Relaxed surfaces of SnPd2F12 (R-3)

Miller indices refer to the conventional cell with roughly a = 5.1 Å, c = 27.3 Å. A slab's termination, or an adsorbate's site, needn't be the most stable one. Unless it was free, the lattice is the bulk crystal's, which may come from another functional.

A (0001) slab (24 F, 4 Pd and 2 Sn atoms), relaxed in r2SCAN:
30
Lattice="5.1851 0 0 -2.5925 4.4904 0 0 0 29.9251" pbc="T T F"
F 3.235 0.099 7.141
F 1.061 1.64 7.141
F 3.482 2.752 7.141
Pd 2.593 1.497 8.141
F 1.644 0.109 9.36
F 4.269 1.369 9.36
F 1.865 3.012 9.36
Sn 0 0 10.456
F 0.726 1.478 11.553
F -1.676 3.123 11.553
F 0.95 4.38 11.553
Pd 0 2.994 12.774
F -0.891 1.738 13.774
F 1.533 2.85 13.774
F -0.642 4.393 13.774
F 3.652 0.144 16.151
F 0.891 1.255 16.151
F 3.234 3.091 16.151
Pd 0 0 17.151
F -0.726 1.516 18.372
F 1.643 3.104 18.372
F -0.917 4.361 18.372
Sn 0 2.994 19.469
F 0.916 1.625 20.565
F -1.644 2.885 20.565
F 0.727 4.472 20.565
Pd 2.593 1.497 21.785
F 1.703 0.242 22.784
F 4.124 1.354 22.784
F 1.95 2.895 22.784
